Relaxed point defects in HgSrCs4F8 (P4/mbm)

Each is one defect in a periodic cell, named by the atoms that it adds and removes. Nearby atoms may have rearranged, and its site needn't be the most stable one. Unless it was free, the lattice is the bulk crystal's, which may come from another functional.

One F vacancy (Cs32F63Hg8Sr8, charge -1), relaxed in r2SCAN:
111
Lattice="13.2105 0 0 0 13.2105 0 0 0 14.8498" pbc="T T T"
Hg 9.932 0.022 0
F 5.063 1.539 0.001
F 11.54 1.63 -0.001
F 8.281 1.687 0.002
Hg 6.62 3.302 -0.001
Hg 9.892 6.602 -0.001
F 8.228 8.217 0.003
F 4.968 8.271 0
F 11.456 8.356 0.002
Hg 0.002 9.92 -0.001
Hg 6.577 9.878 0
F 4.916 11.527 0.001
F 8.259 11.552 -0.001
F 11.596 11.579 0.002
Cs 0.02 0.201 1.99
Cs 10.106 3.327 1.99
Cs 6.391 6.581 1.995
Cs 3.273 9.7 1.997
Cs 9.866 9.943 2.064
Cs 6.648 13.16 2.062
Cs 3.505 3.097 2.175
F 0.036 3.347 2.185
F 3.248 6.563 2.193
Cs 13.012 6.807 2.176
F 3.318 0.004 2.268
F 6.595 3.288 2.27
F 9.925 6.628 2.27
F 13.192 9.888 2.271
F 6.649 9.957 2.275
F 9.861 13.168 2.273
F 0.002 0.005 5.009
F 6.619 0.017 5.014
Cs 0.039 3.345 5.031
F 3.252 3.32 5.025
F 9.911 3.312 5.008
F 0.009 6.566 5.027
F 6.609 6.6 5.008
F 3.295 9.908 5.008
F 9.938 9.933 5.015
Cs 6.701 3.284 5.114
Cs 3.242 6.55 5.06
Cs 9.798 6.581 5.108
Cs 6.598 9.901 5.122
Cs 13.198 10.002 5.111
Cs 3.279 13.091 5.107
Cs 9.909 13.209 5.106
Sr 0.016 0.038 7.424
Sr 6.607 0.013 7.425
F 2.007 1.311 7.426
F 8.52 1.42 7.421
F 5.272 1.969 7.43
F 11.898 1.992 7.428
Sr 3.302 3.293 7.425
Sr 9.943 3.316 7.424
F 1.37 4.676 7.418
F 8.034 4.729 7.416
F 4.657 5.232 7.421
F 11.219 5.302 7.43
Sr 6.576 6.598 7.424
Sr 13.195 6.606 7.425
F 1.925 7.958 7.423
F 8.473 8.037 7.425
F 5.235 8.536 7.437
F 11.882 8.583 7.431
Sr 3.294 9.875 7.424
Sr 9.925 9.915 7.425
F 1.428 11.338 7.419
F 8.039 11.341 7.416
F 4.733 11.769 7.423
F 11.327 11.834 7.424
Cs 9.909 0.001 9.744
Cs 6.707 3.291 9.735
Cs 9.795 6.579 9.742
Cs 6.605 9.91 9.729
Cs 13.203 10.011 9.738
Cs 3.277 13.091 9.74
F 0.006 -0.001 9.839
F 6.629 0.008 9.835
Cs 0.043 3.346 9.813
F 3.242 3.334 9.823
F 9.895 3.314 9.84
F 0.024 6.556 9.823
Cs 3.242 6.55 9.786
F 6.619 6.574 9.841
F 3.276 9.923 9.84
F 9.926 9.943 9.835
F 3.326 0.004 12.577
F 6.594 3.277 12.579
F 9.919 6.635 12.578
F 13.18 9.891 12.577
F 6.647 9.951 12.574
F 9.861 13.17 12.578
Cs 3.512 3.093 12.667
F 0.023 3.338 12.658
F 3.255 6.571 12.651
Cs 13.006 6.813 12.667
Cs 9.867 9.944 12.788
Cs 6.647 13.16 12.788
Cs 0.019 0.199 12.857
Cs 10.105 3.325 12.855
Cs 6.394 6.584 12.851
Cs 3.274 9.702 12.851
F 1.771 1.726 14.845
Hg 0.706 4.01 14.842
F 4.875 4.833 14.845
F 8.256 4.952 14.845
F 11.637 5.075 14.844
Hg 2.589 5.894 14.843
F 1.531 8.176 14.845
F 1.654 11.552 14.848
Hg 3.3 13.191 14.848

One Cs vacancy (Cs31F64Hg8Sr8, charge -1), relaxed in r2SCAN:
111
Lattice="13.2105 0 0 0 13.2105 0 0 0 14.8498" pbc="T T T"
Hg 6.605 3.303 0.009
F 4.95 8.255 0.005
F 8.256 8.264 0.008
Hg 0.001 9.907 0.01
Hg 6.607 9.908 0.01
F 1.659 11.556 -0.001
F 4.957 11.552 0.012
F 8.262 11.563 0.006
Cs 6.616 0.02 2.086
Cs 0.005 0.083 2.107
F 0.003 3.296 2.11
Cs 3.222 3.299 2.105
Cs 9.99 3.31 2.106
Cs -0.001 6.528 2.102
Cs 6.595 6.585 2.085
Cs 3.283 9.894 2.083
Cs 9.928 9.917 2.083
F 3.303 0.001 2.249
F 6.599 3.308 2.24
F 9.905 6.604 2.247
F 0.002 9.892 2.24
F 9.912 0.002 2.253
F 3.3 6.604 2.253
F 6.611 9.906 2.252
F 9.61 3.244 4.983
F 3.601 3.341 4.986
F 6.601 6.655 5.009
F 0.004 6.903 4.983
F 3.358 9.935 5.009
F 9.854 9.86 5.011
F 13.2 12.908 4.982
F 6.589 13.16 5.011
Cs 9.942 0.049 5.142
Cs 6.606 3.299 5.138
Cs 3.282 6.565 5.143
Cs 9.9 6.636 5.121
Cs 0.001 9.906 5.139
Cs 6.601 9.904 5.133
Cs 3.318 13.186 5.127
Sr 0.016 0.012 7.361
Sr 6.608 0 7.431
F 1.949 1.345 7.445
Sr 3.279 3.282 7.366
Sr 9.927 3.319 7.362
F 11.255 5.258 7.439
Sr 6.6 6.601 7.429
Sr 13.197 6.582 7.364
F 1.869 8.028 7.435
F 8.486 8.026 7.422
F 5.19 8.491 7.43
Sr 3.299 9.9 7.429
Sr 9.911 9.913 7.431
F 8.015 11.318 7.43
F 4.724 11.784 7.421
F 11.339 11.786 7.437
F 8.479 1.437 7.456
F 5.177 1.872 7.474
F 8.026 4.725 7.467
F 4.734 5.159 7.456
F 11.787 8.483 7.476
F 1.422 11.324 7.478
F 11.641 1.729 7.631
F 1.567 4.867 7.635
Cs 9.974 0.064 9.703
Cs 0.007 3.294 9.659
Cs 6.603 3.302 9.704
Cs 3.235 6.537 9.7
Cs 9.902 6.612 9.714
Cs 0.001 9.9 9.704
Cs 6.605 9.902 9.721
Cs 3.316 13.201 9.711
F 3.332 3.251 9.816
F 9.879 3.349 9.812
F 6.624 6.631 9.848
F 13.17 6.643 9.814
F 3.329 9.918 9.848
F 9.879 9.887 9.849
F 0.039 13.182 9.813
F 6.583 13.177 9.849
F 0.001 3.305 12.55
F 6.602 3.306 12.611
F 3.32 6.623 12.583
F 9.877 6.636 12.593
F 0.004 9.912 12.612
F 6.605 9.91 12.613
F 3.336 13.178 12.593
F 9.892 13.194 12.585
Cs 3.342 3.295 12.757
Cs 9.872 3.314 12.756
Cs 6.594 6.611 12.765
Cs 13.203 6.637 12.756
Cs 3.312 9.895 12.767
Cs 9.9 9.92 12.767
Cs 0.012 13.175 12.756
Cs 6.617 13.203 12.764
Hg 9.909 0.001 14.843
F 1.671 1.637 14.775
F 4.955 1.647 14.848
F 11.544 1.64 14.785
F 8.267 1.657 14.848
Hg 0.001 3.303 14.767
F 1.668 4.966 14.786
F 4.945 4.952 14.845
F 8.259 4.956 14.846
F 11.544 4.97 14.779
Hg 3.303 6.605 14.842
Hg 9.902 6.611 14.845
F 1.654 8.252 14.843
F 11.552 8.26 14.844
F 11.56 11.564 14.847
Hg 3.31 13.204 14.846

One Sr vacancy (Cs32F64Hg8Sr7, charge -2), relaxed in r2SCAN:
111
Lattice="13.2105 0 0 0 13.2105 0 0 0 14.8498" pbc="T T T"
F 8.252 1.665 0
F 11.545 8.251 0.001
Hg 13.203 9.892 -0.001
Cs 0.002 0.002 1.938
Cs 6.605 0 2.112
Cs 3.302 3.276 2.102
Cs 9.936 3.303 2.101
Cs 0.002 6.602 2.112
Cs 6.606 6.605 2.105
Cs 3.277 9.908 2.101
Cs 9.908 9.934 2.1
F 9.912 0.015 2.235
F 0.017 3.306 2.233
F 6.599 3.322 2.234
F 3.322 6.611 2.233
F 9.889 6.595 2.234
F 6.613 9.889 2.232
F 13.197 9.909 2.236
F 3.304 13.196 2.234
F 0.004 0.009 4.622
F 6.597 0.001 4.999
F 3.36 3.415 4.999
F 9.796 3.363 4.996
F 0.006 6.579 4.999
F 6.605 6.605 4.997
F 3.418 9.849 4.994
F 9.849 9.792 4.991
Cs 6.64 3.203 5.102
Cs 3.206 6.568 5.101
Cs 10.01 6.636 5.101
Cs 6.571 10.006 5.099
Cs 10.321 0.114 5.311
Cs 0.111 2.903 5.312
Cs 13.105 10.326 5.31
Cs 2.899 13.107 5.311
Sr 6.607 -0.001 7.422
F 8.496 1.416 7.421
F 1.859 1.577 7.424
F 5.252 1.941 7.423
F 11.634 1.857 7.42
Sr 3.358 3.346 7.426
Sr 9.866 3.356 7.424
F 7.823 4.577 7.424
F 1.418 4.715 7.438
F 11.271 5.251 7.425
F 4.58 5.388 7.424
Sr 0.002 6.606 7.422
Sr 6.607 6.606 7.425
F 8.636 7.82 7.423
F 1.947 7.957 7.417
F 11.797 8.496 7.412
F 5.391 8.634 7.424
Sr 3.348 9.854 7.421
Sr 9.856 9.863 7.418
F 7.96 11.266 7.417
F 1.579 11.353 7.42
F 11.353 11.633 7.417
F 4.717 11.794 7.425
Cs 10.316 0.103 9.531
Cs 0.108 2.885 9.533
Cs 13.103 10.308 9.531
Cs 2.894 13.098 9.532
Cs 6.643 3.198 9.743
Cs 3.201 6.572 9.743
Cs 10.011 6.642 9.744
Cs 6.573 10.012 9.742
F 9.801 3.361 9.85
F -0.001 6.632 9.846
F 3.412 9.849 9.848
F 9.852 9.799 9.846
F 6.619 13.208 9.846
F 3.369 3.413 9.852
F 6.608 6.606 9.852
F -0.001 13.204 10.219
F 9.906 0.015 12.61
F 0.017 3.305 12.608
F 6.6 3.316 12.61
F 3.318 6.612 12.609
F 9.894 6.601 12.611
F 6.611 9.894 12.609
F 13.195 9.905 12.611
F 3.306 13.194 12.609
Cs 6.607 0 12.734
Cs 3.305 3.276 12.744
Cs 9.935 3.302 12.743
Cs 0.001 6.608 12.734
Cs 6.606 6.605 12.74
Cs 3.277 9.907 12.743
Cs 9.91 9.936 12.743
Cs 0 -0.001 12.905
Hg 9.894 0.008 14.848
F 4.971 1.644 14.848
F 1.703 1.692 14.846
F 11.519 1.703 14.845
Hg 0.01 3.318 14.845
Hg 6.607 3.308 14.847
F 4.95 4.946 14.847
F 8.265 4.949 14.846
F 1.668 4.959 14.848
F 11.568 4.971 14.847
Hg 3.309 6.605 14.846
Hg 9.903 6.605 14.847
F 1.644 8.239 14.848
F 4.948 8.261 14.846
F 8.263 8.265 14.847
Hg 6.606 9.903 14.845
F 1.693 11.508 14.846
F 4.961 11.545 14.847
F 11.509 11.518 14.847
F 8.24 11.568 14.848
Hg 3.319 13.202 14.846

One Hg vacancy (Cs32F64Hg7Sr8, charge -2), loosely relaxed in r2SCAN:
111
Lattice="13.2105 0 0 0 13.2105 0 0 0 14.8498" pbc="T T T"
F 11.473 1.561 -0.001
F 8.251 1.652 -0.001
F 1.746 5.048 0.002
F 4.97 4.96 0
Hg 3.322 6.622 0
F 8.265 8.26 0
F 11.551 8.276 0
F 1.666 11.541 -0.001
F 11.559 11.547 0
F 4.957 11.559 0
Hg 9.897 13.197 -0.001
Cs 0.005 0.288 2.003
Cs 3.019 3.302 2.002
Cs 10.199 3.307 2.003
Cs 0.001 6.321 2.004
Cs 6.613 0.047 2.069
Cs 6.606 6.561 2.07
Cs 3.261 9.904 2.07
Cs 9.955 9.912 2.07
F 6.613 9.907 2.233
F 6.606 3.303 2.256
F 3.394 6.704 2.309
F 9.818 6.694 2.305
F 0.003 9.907 2.255
F 3.404 13.121 2.304
F 9.825 13.12 2.307
F 0.006 3.304 2.661
F 3.357 3.283 5.022
F 9.86 3.326 5.022
F 6.627 6.629 5.014
F 13.193 6.651 5.022
F 3.327 9.932 5.014
F 9.883 9.886 5.015
F 0.019 13.16 5.021
F 6.585 13.186 5.014
Cs 3.27 0.033 5.1
Cs 9.945 0.038 5.114
Cs 6.604 3.304 5.074
Cs 3.267 6.569 5.114
Cs 9.943 6.573 5.1
Cs 0.001 9.909 5.074
Cs 6.606 9.907 5.065
Cs -0.001 3.307 5.331
F 8.481 1.399 7.423
F 1.78 1.523 7.42
F 11.629 1.719 7.422
F 5.22 1.895 7.423
Sr 3.341 3.302 7.424
Sr 9.871 3.302 7.425
F 7.991 4.709 7.422
F 1.583 4.886 7.424
F 11.43 5.083 7.423
F 4.731 5.205 7.423
Sr 0.001 6.644 7.425
Sr 6.613 6.626 7.423
F 8.578 7.936 7.424
F 1.9 8.038 7.423
F 11.807 8.524 7.423
F 5.258 8.561 7.421
Sr 3.323 9.918 7.423
Sr 9.888 9.9 7.423
F 1.403 11.292 7.425
F 7.951 11.252 7.423
F 11.31 11.78 7.423
F 4.633 11.881 7.424
Sr 0 13.172 7.424
Sr 6.599 13.189 7.423
Cs 0 3.302 9.511
Cs 3.27 0.035 9.745
Cs 9.946 0.038 9.731
Cs 3.268 6.57 9.732
Cs 9.942 6.574 9.747
F 3.354 3.279 9.825
Cs 6.606 3.303 9.772
F 9.857 3.325 9.827
F 6.627 6.628 9.831
F 13.192 6.656 9.827
Cs 0 9.907 9.772
F 3.331 9.926 9.831
Cs 6.606 9.907 9.779
F 9.885 9.887 9.831
F 0.018 13.164 9.827
F 6.589 13.187 9.832
F 0.005 3.307 12.192
F 3.39 6.687 12.539
F 9.81 6.705 12.54
F 3.402 13.107 12.539
F 9.829 13.126 12.539
F 6.604 3.303 12.591
F 0.002 9.907 12.591
F 6.61 9.91 12.612
Cs 6.613 0.047 12.777
Cs 0.003 0.286 12.844
Cs 3.021 3.305 12.845
Cs 10.196 3.305 12.845
Cs 0.005 6.323 12.844
Cs 6.604 6.56 12.777
Cs 3.26 9.903 12.776
Cs 9.957 9.913 12.776
F 1.749 1.554 14.845
F 4.971 1.645 14.846
Hg 6.608 3.304 14.848
F 8.247 4.96 14.848
F 11.47 5.052 14.846
Hg 9.892 6.625 14.847
F 1.661 8.272 14.847
F 4.953 8.254 14.846
Hg 0.003 9.909 14.848
Hg 6.61 9.909 14.847
F 8.268 11.563 14.846
Hg 3.327 13.191 14.846

One Hg vacancy (Cs32F64Hg7Sr8, charge -1, atomic moments summing to 1 μB), relaxed in r2SCAN:
111
Lattice="13.2105 0 0 0 13.2105 0 0 0 14.8498" pbc="T T T"
F 11.441 1.528 -0.001
F 8.24 1.643 -0.001
F 4.977 4.966 -0.001
F 8.242 4.968 -0.001
F 1.777 5.082 0.002
Hg 3.34 6.64 -0.001
F 8.266 8.259 -0.001
F 11.546 8.278 -0.001
F 1.672 11.538 -0.001
F 11.552 11.539 -0.001
F 4.956 11.56 0
Cs 13.208 0.296 2.024
Cs 3.01 3.306 2.023
Cs 10.205 3.3 2.024
Cs 0.008 6.312 2.024
Cs 6.62 0.05 2.098
Cs 6.598 6.558 2.1
Cs 3.257 9.896 2.098
Cs 9.961 9.922 2.099
F 6.607 3.304 2.22
F 0.003 9.907 2.22
F 6.613 9.908 2.207
F 3.403 6.711 2.284
F 9.805 6.708 2.276
F 3.413 13.108 2.275
F 9.819 13.115 2.283
F 0.004 3.303 2.657
F 3.361 3.285 5.016
F 9.857 3.324 5.017
F 6.624 6.63 5.012
F 13.194 6.653 5.016
F 3.33 9.931 5.012
F 9.88 9.887 5.013
F 0.019 13.156 5.016
F 6.588 13.184 5.012
Cs 3.265 0.039 5.106
Cs 9.944 0.036 5.128
Cs 6.605 3.303 5.083
Cs 3.269 6.57 5.128
Cs 9.948 6.567 5.105
Cs 0.002 9.908 5.083
Cs 6.606 9.907 5.068
Cs 0 3.306 5.336
F 8.479 1.399 7.422
F 1.783 1.52 7.423
F 11.633 1.724 7.423
F 5.225 1.898 7.423
Sr 3.341 3.303 7.424
Sr 9.87 3.301 7.424
F 7.987 4.706 7.422
F 1.579 4.883 7.425
F 11.428 5.085 7.424
F 4.734 5.205 7.423
Sr 0.002 6.644 7.424
Sr 6.614 6.627 7.423
F 8.588 7.927 7.424
F 1.9 8.04 7.421
F 11.811 8.528 7.423
F 5.263 8.567 7.419
Sr 3.322 9.918 7.423
Sr 9.889 9.899 7.423
F 7.946 11.246 7.421
F 1.399 11.287 7.426
F 11.31 11.778 7.422
F 4.623 11.891 7.425
Sr -0.001 13.172 7.423
Sr 6.598 13.189 7.423
Cs 0.001 3.301 9.511
Cs 3.265 0.04 9.741
Cs 9.944 0.036 9.717
Cs 3.271 6.574 9.718
Cs 9.948 6.568 9.743
F 3.358 3.28 9.83
Cs 6.606 3.303 9.762
F 9.854 3.323 9.831
F 6.623 6.633 9.833
F 13.194 6.659 9.831
Cs 0 9.907 9.764
F 3.335 9.92 9.833
Cs 6.606 9.907 9.778
F 9.881 9.888 9.833
F 0.016 13.162 9.832
F 6.591 13.183 9.833
F 0.004 3.306 12.193
F 6.605 3.304 12.626
F 3.395 6.695 12.563
F 9.8 6.716 12.569
F 0.003 9.908 12.627
F 6.612 9.91 12.639
F 3.415 13.095 12.569
F 9.82 13.121 12.563
Cs 6.62 0.049 12.747
Cs 6.596 6.557 12.746
Cs 3.257 9.896 12.747
Cs 9.961 9.922 12.747
Cs 13.207 0.296 12.824
Cs 3.011 3.311 12.824
Cs 10.204 3.3 12.824
Cs 0.011 6.313 12.823
F 1.791 1.511 14.846
F 4.974 1.64 14.847
Hg 6.608 3.304 14.848
F 11.426 5.096 14.847
Hg 9.872 6.645 14.847
F 1.668 8.279 14.848
F 4.96 8.26 14.846
Hg 0.003 9.908 14.848
Hg 6.61 9.909 14.848
F 8.262 11.557 14.847
Hg 3.346 13.171 14.846
Hg 9.879 13.18 14.848

One interstitial F atom (Cs32F65Hg8Sr8, charge -1), loosely relaxed in r2SCAN:
113
Lattice="13.2105 0 0 0 13.2105 0 0 0 14.8498" pbc="T T T"
F 1.638 1.626 0.001
F 4.963 1.635 0.021
F 11.557 1.63 0
F 1.641 8.224 0.001
F 11.557 8.238 0.008
F 8.267 8.253 0.005
Cs 3.32 3.279 2.117
Cs 9.94 3.295 2.077
Cs 0.01 6.571 2.087
Cs 6.606 6.614 2.074
Cs 3.293 9.861 2.073
Cs 9.894 9.908 2.078
Cs 6.595 13.208 2.115
Cs 13.179 13.182 2.069
F 6.64 3.341 2.215
F 13.175 3.303 2.246
F 3.297 6.602 2.236
F 9.929 6.577 2.246
F 6.602 9.874 2.239
F 13.194 9.921 2.217
F 3.267 13.152 2.212
F 9.929 13.172 2.23
F 9.915 3.305 5.004
F 2.937 3.622 4.963
F 6.746 6.606 4.993
F 0.035 6.708 5.019
F 3.144 9.845 4.994
F 9.943 9.854 5.018
F 6.97 12.863 4.966
Cs 3.071 12.987 5.038
F 13.164 13.116 5.001
Cs 6.843 3.516 5.05
Cs 13.16 9.861 5.1
Cs 0.046 3.303 5.179
Cs 3.246 6.53 5.165
Cs 9.924 6.637 5.163
Cs 6.644 9.967 5.168
Cs 9.853 13.208 5.168
F 4.968 1.658 5.979
F 1.815 1.43 7.338
F 4.948 4.973 7.331
F 4.733 11.725 7.311
Sr 6.407 0.183 7.353
F 8.287 1.637 7.425
Sr 3.49 3.097 7.352
Sr 9.942 3.299 7.422
F 1.613 4.769 7.413
F 8.277 4.965 7.428
F 11.443 5.104 7.362
Sr 0.049 6.576 7.433
Sr 6.607 6.628 7.407
F 5.15 8.459 7.387
Sr 3.282 9.883 7.417
Sr 9.879 9.946 7.434
F 1.361 11.259 7.353
F 8.075 11.512 7.422
Sr 13.195 13.179 7.429
F 11.76 1.828 7.463
F 8.425 8.116 7.456
F 11.741 8.434 7.464
F 11.298 11.801 7.479
F 1.908 7.987 7.563
F 5.015 1.706 8.667
Cs 0.092 3.321 9.66
Cs 3.349 6.426 9.67
Cs 9.97 6.623 9.675
Cs 0.005 9.905 9.712
Cs 6.596 9.974 9.655
Cs 9.738 13.179 9.668
F 9.886 3.368 9.84
F 2.994 3.53 9.809
Cs 6.8 3.489 9.762
F 6.547 6.548 9.827
F 13.114 6.55 9.845
F 9.894 9.892 9.848
F 3.258 10.001 9.831
F 6.824 12.876 9.813
F 0.085 13.071 9.839
Cs 3.167 13.066 9.77
F 3.332 0.029 12.618
F 9.911 0.006 12.58
F 6.598 3.276 12.605
F 13.197 3.259 12.597
F 3.287 6.61 12.586
F 9.913 6.618 12.586
F 6.601 9.854 12.592
F 13.198 9.851 12.58
Cs 6.578 0.001 12.721
Cs 3.314 3.258 12.72
Cs 3.311 9.864 12.742
Cs 13.188 13.206 12.742
Cs 9.947 3.285 12.762
Cs 0.01 6.578 12.76
Cs 6.608 6.626 12.758
Cs 9.891 9.888 12.758
F 8.274 1.652 14.844
Hg 0.007 3.279 14.848
Hg 6.608 3.293 14.838
F 1.669 4.914 14.841
F 8.272 4.95 14.813
F 11.571 4.94 14.833
F 4.962 4.951 14.831
Hg 3.302 6.578 14.835
Hg 9.914 6.591 14.841
F 4.95 8.236 14.839
Hg 6.598 9.896 14.841
Hg 13.207 9.889 14.823
F 1.648 11.529 14.788
F 4.943 11.526 14.832
F 11.538 11.532 14.816
F 8.238 11.554 14.833
Hg 3.303 13.195 14.842
Hg 9.896 13.196 14.829

One interstitial Cs atom (Cs33F64Hg8Sr8, charge +1), loosely relaxed in r2SCAN:
113
Lattice="13.2105 0 0 0 13.2105 0 0 0 14.8498" pbc="T T T"
F 8.234 1.638 0.01
F 4.909 1.706 0.041
F 1.664 8.279 0.006
F 1.594 11.601 0.039
F 4.907 11.607 0.012
Hg 3.254 0.045 0.135
F 11.578 1.599 0.051
Hg 0.035 3.263 0.112
F 1.7 4.931 0.05
F 1.649 1.656 0.693
Cs 3.729 3.737 1.935
Cs 12.78 12.782 1.936
Cs 9.851 3.313 2.05
Cs 6.66 6.662 2.032
Cs 9.848 9.849 2.032
Cs 13.204 6.664 2.051
Cs 3.322 9.883 2.081
Cs 6.629 13.188 2.079
F 6.684 3.416 2.18
F 9.931 6.584 2.208
F 3.421 6.71 2.182
F 13.093 9.827 2.18
F 6.609 9.897 2.234
F 9.81 13.085 2.183
F 13.026 3.486 2.355
F 3.444 13.055 2.401
Cs 1.644 1.661 3.745
F 3.508 3.584 4.864
F 12.947 12.999 4.866
F 6.636 6.585 5.047
F 9.93 9.858 5.046
Cs 6.647 3.347 5.125
F 9.698 3.505 5.063
Cs 12.553 3.957 5.138
Cs 3.417 6.676 5.121
Cs 9.791 6.717 5.094
F 13.012 6.81 5.06
F 3.534 9.794 5.079
Cs 13.168 9.861 5.128
F 6.724 12.991 5.077
Cs 9.839 13.088 5.122
Cs 6.71 9.794 5.187
Cs 3.833 12.678 5.252
F 1.984 1.316 6.71
Sr 0.035 0.055 7.269
F 5.097 1.762 7.268
F 11.881 2.002 7.286
Sr 3.245 3.265 7.267
F 1.301 4.631 7.286
F 1.534 11.408 7.266
F 8.566 1.37 7.4
F 11.181 5.328 7.371
F 1.923 7.95 7.399
Sr 9.894 3.311 7.504
F 4.722 5.102 7.486
Sr 6.607 6.555 7.484
Sr 13.198 6.618 7.502
F 8.457 8.053 7.492
F 5.147 8.396 7.511
Sr 3.302 9.851 7.513
Sr 9.956 9.903 7.482
F 8.111 11.357 7.505
F 11.402 11.793 7.482
Sr 6.661 13.207 7.512
F 7.942 4.622 7.625
F 11.885 8.567 7.624
F 4.911 11.6 7.727
F 0.208 0.094 9.7
F 3.201 3.082 9.698
Cs 6.39 3.279 9.724
Cs 3.317 6.605 9.723
Cs 6.655 9.851 9.731
Cs 0.018 10.12 9.724
Cs 9.911 13.189 9.725
Cs 3.291 0.007 9.759
Cs 0.024 3.282 9.797
Cs 9.928 6.581 9.757
F 6.653 0.193 9.893
F 10.155 3.325 9.881
F 13.194 6.379 9.881
F 6.53 6.63 9.88
F 3.105 9.863 9.895
F 9.876 9.989 9.877
F 9.952 0.114 12.559
F 6.569 3.206 12.558
F 3.191 6.555 12.559
F 9.894 6.614 12.578
F 0.086 9.941 12.556
F 6.563 9.948 12.586
Cs 13.208 0.007 12.729
F 3.156 0.149 12.724
F 0.191 3.108 12.732
Cs 3.288 3.301 12.736
Cs 6.665 6.67 12.743
Cs 9.842 9.841 12.742
Cs 6.528 0.021 12.783
Cs 9.943 3.275 12.77
Cs 0.03 6.566 12.768
Cs 3.283 9.978 12.785
F 5.08 5.085 14.662
F 11.43 11.436 14.662
Hg 6.634 3.311 14.774
F 8.296 4.936 14.783
F 11.599 4.916 14.788
Hg 3.31 6.647 14.777
Hg 9.929 6.581 14.812
F 11.572 8.215 14.783
F 4.936 8.303 14.784
F 8.253 8.26 14.846
Hg 6.576 9.933 14.828
Hg 13.198 9.875 14.774
F 8.207 11.57 14.782
Hg 9.861 13.199 14.776

One interstitial Sr atom (Cs32F64Hg8Sr9, charge +2), loosely relaxed in r2SCAN:
113
Lattice="13.2105 0 0 0 13.2105 0 0 0 14.8498" pbc="T T T"
F 1.648 4.958 0.004
F 1.723 8.316 0.029
F 8.27 11.545 0.007
F 11.622 11.633 0.034
F 4.879 1.572 0.087
F 11.641 8.333 0.067
Hg 3.285 13.191 0.138
F 1.674 1.591 0.186
Hg 0.103 10.011 0.167
F 4.895 11.579 0.196
F 1.768 11.676 0.836
Cs 12.764 0.365 1.99
Cs 9.855 3.394 2.039
Cs 6.693 6.551 2.039
Cs 3.668 9.453 1.989
Cs 6.661 0.047 2.122
Cs 3.351 3.356 2.119
Cs 13.206 6.599 2.073
Cs 9.902 9.893 2.07
F 9.803 0.081 2.209
F 6.63 3.336 2.223
F 13.094 3.387 2.205
F 3.372 6.492 2.211
F 9.899 6.607 2.243
F 6.693 9.779 2.198
F -0.001 9.898 2.398
F 3.758 0.452 3.078
Cs 1.854 11.755 3.915
F 12.913 0.272 4.902
F 3.589 9.608 4.901
F 9.899 3.261 5.08
Cs 13.004 3.405 5.098
Cs 6.814 3.505 5.106
F 12.984 6.543 5.076
F 6.565 6.585 5.087
Cs 6.712 9.685 5.097
F 9.837 9.694 5.074
Cs 9.866 0.089 5.153
F 6.476 0.44 5.154
F 3.771 3.185 5.163
Cs 9.837 6.533 5.203
Cs 3.404 6.561 5.162
Cs 12.746 9.452 5.209
Sr 4.122 0.823 5.386
F 1.338 11.246 6.8
F 2.21 1.227 6.883
F 4.517 12.125 6.896
Sr 0.101 0.024 7.274
F 1.363 4.643 7.281
F 1.858 8.119 7.293
Sr 3.33 10.005 7.27
F 7.933 11.26 7.295
F 11.41 11.775 7.293
F 5.143 1.842 7.457
Sr 9.94 3.284 7.513
F 8.092 4.782 7.5
F 11.385 5.142 7.543
Sr 0.036 6.594 7.502
Sr 6.59 6.627 7.525
F 8.445 8.084 7.517
F 5.176 8.547 7.547
Sr 9.894 9.946 7.502
F 11.863 1.879 7.552
Sr 3.271 3.346 7.595
Sr 6.649 13.177 7.579
F 8.516 1.384 7.651
F 4.682 5.217 7.691
F 11.676 8.377 7.727
Cs 9.894 6.608 9.743
F 3.163 10.07 9.686
F 0.175 13.037 9.686
Cs 10.213 0.033 9.756
Cs 6.704 3.294 9.764
Cs 13.137 3.465 9.824
Cs 3.337 6.928 9.756
Cs 6.755 9.84 9.821
Cs 0.074 9.969 9.764
Cs 3.286 13.184 9.814
F 2.991 2.988 9.902
F 9.877 3.344 9.906
F 0.265 6.575 9.889
F 6.696 6.656 9.914
F 9.854 10.167 9.891
F 6.357 13.044 9.906
F 0.122 3.17 12.637
F 6.543 3.247 12.606
F 3.26 6.614 12.576
F 10.012 6.688 12.599
F 6.444 10.042 12.634
F 9.932 13.173 12.579
Cs 0.036 0.043 12.742
Cs 3.334 9.944 12.749
F 3.127 13.024 12.693
Cs 3.28 3.262 12.797
Cs 9.859 3.365 12.789
Cs 6.668 6.536 12.786
Cs 0.047 6.713 12.813
Cs 10.026 9.953 12.813
F 0.201 10.12 12.784
Cs 6.562 13.182 12.809
F 11.433 1.776 14.734
F 5.079 8.126 14.727
Hg 9.864 0.014 14.8
F 8.204 1.651 14.831
Hg 0.001 3.329 14.832
Hg 6.588 3.286 14.839
F 4.949 4.898 14.833
F 8.277 4.971 14.826
F 11.593 5.017 14.791
Hg 3.316 6.561 14.799
Hg 9.959 6.658 14.84
F 8.314 8.288 14.772
Hg 6.63 9.908 14.825
